Relaxed structures from a DFT study of CO2 adsorbed on Mo(321)

They can include metastable forms and reference structures, such as a clean host or a free molecule. Learned potentials proposed many of the starting structures, and made any amorphous part.

A slab (CMo66O2), relaxed in rev-vdW-DF2 with the first 30 atoms held:
69
Lattice="9.9571 0 0 -1.9914 11.1768 0 0 0 22.5" pbc="T T F"
Mo 0 0 6
Mo 7.966 1.863 6
Mo 5.974 3.726 6
Mo 3.983 5.588 6
Mo 1.991 7.451 6
Mo 0 9.314 6
Mo 2.987 0.532 6.841
Mo 0.996 2.395 6.841
Mo 8.961 4.258 6.841
Mo 6.97 6.121 6.841
Mo 4.978 7.983 6.841
Mo 2.987 9.846 6.841
Mo 5.974 1.065 7.683
Mo 3.983 2.927 7.683
Mo 1.991 4.79 7.683
Mo 0 6.653 7.683
Mo 7.966 8.516 7.683
Mo 5.974 10.379 7.683
Mo 8.961 1.597 8.525
Mo 6.97 3.46 8.525
Mo 4.978 5.322 8.525
Mo 2.987 7.185 8.525
Mo 0.996 9.048 8.525
Mo -0.996 10.911 8.525
Mo 3.983 0.266 9.366
Mo 1.991 2.129 9.366
Mo 0 3.992 9.366
Mo 7.966 5.854 9.366
Mo 5.974 7.717 9.366
Mo 3.983 9.58 9.366
Mo 6.965 10.109 10.138
Mo 6.989 0.8 10.224
Mo 5.003 2.657 10.216
Mo 3.007 4.518 10.219
Mo 1.022 6.377 10.219
Mo -0.981 8.241 10.197
Mo 0.041 1.299 11.076
Mo 8.008 3.166 11.07
Mo 6.019 5.031 11.077
Mo 4.028 6.903 11.076
Mo 2.034 8.765 11.075
Mo 0.045 10.622 11.079
Mo 3.02 1.825 11.93
Mo 1.032 3.69 11.91
Mo -0.955 5.554 11.903
Mo 7.004 7.432 11.913
Mo 5.011 9.313 11.886
Mo 3.024 11.156 11.912
Mo 7.956 9.843 12.667
Mo 7.974 0.527 12.754
Mo 5.984 2.391 12.79
Mo 4.013 4.246 12.759
Mo 2.025 6.112 12.782
Mo 0.044 7.932 12.757
Mo 8.942 2.934 13.487
Mo 6.955 4.823 13.489
Mo 4.989 6.705 13.495
Mo 2.983 8.558 13.497
Mo 0.943 10.343 13.545
Mo 1.001 1.107 13.597
Mo 4 1.593 14.225
Mo 1.987 3.433 14.218
Mo -0.031 5.308 14.234
Mo 8.032 7.194 14.24
Mo 4.004 10.874 14.236
Mo 5.937 9.067 14.297
C -1.503 9.824 14.684
O -0.647 10.722 15.165
O 7.818 9.004 15.537

A slab (CMo66O2), relaxed in rev-vdW-DF2 with the first 30 atoms held:
69
Lattice="9.9571 0 0 -1.9914 11.1768 0 0 0 22.5" pbc="T T F"
Mo 0 0 6
Mo 7.966 1.863 6
Mo 5.974 3.726 6
Mo 3.983 5.588 6
Mo 1.991 7.451 6
Mo 0 9.314 6
Mo 2.987 0.532 6.841
Mo 0.996 2.395 6.841
Mo 8.961 4.258 6.841
Mo 6.97 6.121 6.841
Mo 4.978 7.983 6.841
Mo 2.987 9.846 6.841
Mo 5.974 1.065 7.683
Mo 3.983 2.927 7.683
Mo 1.991 4.79 7.683
Mo 0 6.653 7.683
Mo 7.966 8.516 7.683
Mo 5.974 10.379 7.683
Mo 8.961 1.597 8.525
Mo 6.97 3.46 8.525
Mo 4.978 5.322 8.525
Mo 2.987 7.185 8.525
Mo 0.996 9.048 8.525
Mo -0.996 10.911 8.525
Mo 3.983 0.266 9.366
Mo 1.991 2.129 9.366
Mo 0 3.992 9.366
Mo 7.966 5.854 9.366
Mo 5.974 7.717 9.366
Mo 3.983 9.58 9.366
Mo 6.985 0.784 10.22
Mo 4.997 2.655 10.217
Mo 3.009 4.524 10.212
Mo 1.022 6.385 10.217
Mo -0.97 8.246 10.216
Mo 6.992 10.106 10.221
Mo 0.035 1.301 11.066
Mo 8.005 3.157 11.07
Mo 6.011 5.022 11.068
Mo 4.028 6.894 11.068
Mo 2.042 8.762 11.072
Mo 0.044 10.622 11.072
Mo 2.992 1.863 11.856
Mo 1.023 3.717 11.902
Mo -0.961 5.568 11.899
Mo 7.01 7.429 11.897
Mo 5.02 9.298 11.916
Mo 3.004 11.175 11.898
Mo 7.97 0.489 12.795
Mo 5.982 2.356 12.765
Mo 3.992 4.22 12.765
Mo 2.021 6.105 12.767
Mo 0.039 7.967 12.761
Mo 8.004 9.821 12.774
Mo 0.981 1.106 13.459
Mo 8.919 2.95 13.474
Mo 6.932 4.798 13.47
Mo 4.961 6.66 13.477
Mo 2.993 8.561 13.482
Mo 0.995 10.419 13.464
Mo 1.947 3.465 14.228
Mo -0.034 5.301 14.218
Mo 7.958 7.149 14.222
Mo 6.019 8.964 14.245
Mo 3.956 1.595 14.287
Mo 4.041 10.831 14.341
C 5.086 0.826 15.977
O 5.978 0.087 16.477
O 4.27 1.666 16.451

A slab (CMo66O2), relaxed in rev-vdW-DF2 with the first 30 atoms held:
69
Lattice="9.9571 0 0 -1.9914 11.1768 0 0 0 22.5" pbc="T T F"
Mo 0 0 6
Mo 7.966 1.863 6
Mo 5.974 3.726 6
Mo 3.983 5.588 6
Mo 1.991 7.451 6
Mo 0 9.314 6
Mo 2.987 0.532 6.841
Mo 0.996 2.395 6.841
Mo 8.961 4.258 6.841
Mo 6.97 6.121 6.841
Mo 4.978 7.983 6.841
Mo 2.987 9.846 6.841
Mo 5.974 1.065 7.683
Mo 3.983 2.927 7.683
Mo 1.991 4.79 7.683
Mo 0 6.653 7.683
Mo 7.966 8.516 7.683
Mo 5.974 10.379 7.683
Mo 8.961 1.597 8.525
Mo 6.97 3.46 8.525
Mo 4.978 5.322 8.525
Mo 2.987 7.185 8.525
Mo 0.996 9.048 8.525
Mo -0.996 10.911 8.525
Mo 3.983 0.266 9.366
Mo 1.991 2.129 9.366
Mo 0 3.992 9.366
Mo 7.966 5.854 9.366
Mo 5.974 7.717 9.366
Mo 3.983 9.58 9.366
Mo 6.98 0.791 10.2
Mo 4.994 2.653 10.196
Mo 3.005 4.526 10.216
Mo 1.018 6.383 10.221
Mo -0.973 8.242 10.215
Mo 6.998 10.103 10.21
Mo 0.046 1.308 11.068
Mo 8.014 3.163 11.08
Mo 6.018 5.025 11.079
Mo 4.022 6.894 11.062
Mo 2.034 8.755 11.075
Mo 0.052 10.623 11.088
Mo 3.013 1.865 11.891
Mo 1.032 3.705 11.902
Mo -0.967 5.546 11.921
Mo 7.012 7.428 11.896
Mo 5.005 9.28 11.899
Mo 3.02 11.168 11.922
Mo 8.016 0.454 12.725
Mo 5.999 2.358 12.706
Mo 3.991 4.261 12.736
Mo 2.004 6.118 12.782
Mo 0.031 7.97 12.767
Mo 8.013 9.819 12.773
Mo 0.961 1.098 13.492
Mo 8.895 2.877 13.538
Mo 6.911 4.859 13.547
Mo 4.952 6.653 13.488
Mo 2.976 8.529 13.484
Mo 1.017 10.417 13.483
Mo 1.965 3.453 14.233
Mo -0.013 5.296 14.217
Mo 7.957 7.155 14.224
Mo 5.96 9.013 14.221
Mo 3.939 1.731 14.274
Mo 4.101 10.927 14.289
O 6.887 3.05 14.725
C 5.923 2.094 15.064
O 6.354 1.11 15.821

A slab (CMo66O2), relaxed in rev-vdW-DF2 with the first 30 atoms held:
69
Lattice="9.9571 0 0 -1.9914 11.1768 0 0 0 22.5" pbc="T T F"
Mo 0 0 6
Mo 7.966 1.863 6
Mo 5.974 3.726 6
Mo 3.983 5.588 6
Mo 1.991 7.451 6
Mo 0 9.314 6
Mo 2.987 0.532 6.841
Mo 0.996 2.395 6.841
Mo 8.961 4.258 6.841
Mo 6.97 6.121 6.841
Mo 4.978 7.983 6.841
Mo 2.987 9.846 6.841
Mo 5.974 1.065 7.683
Mo 3.983 2.927 7.683
Mo 1.991 4.79 7.683
Mo 0 6.653 7.683
Mo 7.966 8.516 7.683
Mo 5.974 10.379 7.683
Mo 8.961 1.597 8.525
Mo 6.97 3.46 8.525
Mo 4.978 5.322 8.525
Mo 2.987 7.185 8.525
Mo 0.996 9.048 8.525
Mo -0.996 10.911 8.525
Mo 3.983 0.266 9.366
Mo 1.991 2.129 9.366
Mo 0 3.992 9.366
Mo 7.966 5.854 9.366
Mo 5.974 7.717 9.366
Mo 3.983 9.58 9.366
Mo 6.992 0.791 10.214
Mo 5.003 2.655 10.215
Mo 3.009 4.519 10.218
Mo 1.005 6.373 10.207
Mo -0.974 8.241 10.221
Mo 6.991 10.097 10.22
Mo 3.988 6.9 10.992
Mo 0.041 1.301 11.065
Mo 8.002 3.185 11.073
Mo 6.015 5.034 11.088
Mo 2.028 8.752 11.071
Mo 0.042 10.623 11.069
Mo 3.032 1.842 11.895
Mo 1.037 3.698 11.903
Mo -0.962 5.575 11.926
Mo 7.001 7.432 11.918
Mo 4.999 9.293 11.896
Mo 3.032 11.156 11.903
Mo 8.006 0.512 12.764
Mo 6.016 2.398 12.776
Mo 4.019 4.252 12.761
Mo 2.016 6.104 12.765
Mo 0.041 7.983 12.768
Mo 7.981 9.815 12.784
Mo 0.971 1.068 13.478
Mo 8.954 2.961 13.486
Mo 4.938 6.676 13.5
Mo 2.994 8.534 13.481
Mo 0.969 10.418 13.485
Mo 6.97 4.72 13.593
Mo 3.949 1.583 14.212
Mo 1.999 3.418 14.216
Mo 0.039 5.307 14.221
Mo 7.948 7.177 14.246
Mo 4.006 10.88 14.233
Mo 5.904 9.14 14.322
C 6.074 6.637 15.302
O 6.887 5.6 15.591
O 6.482 7.809 15.885
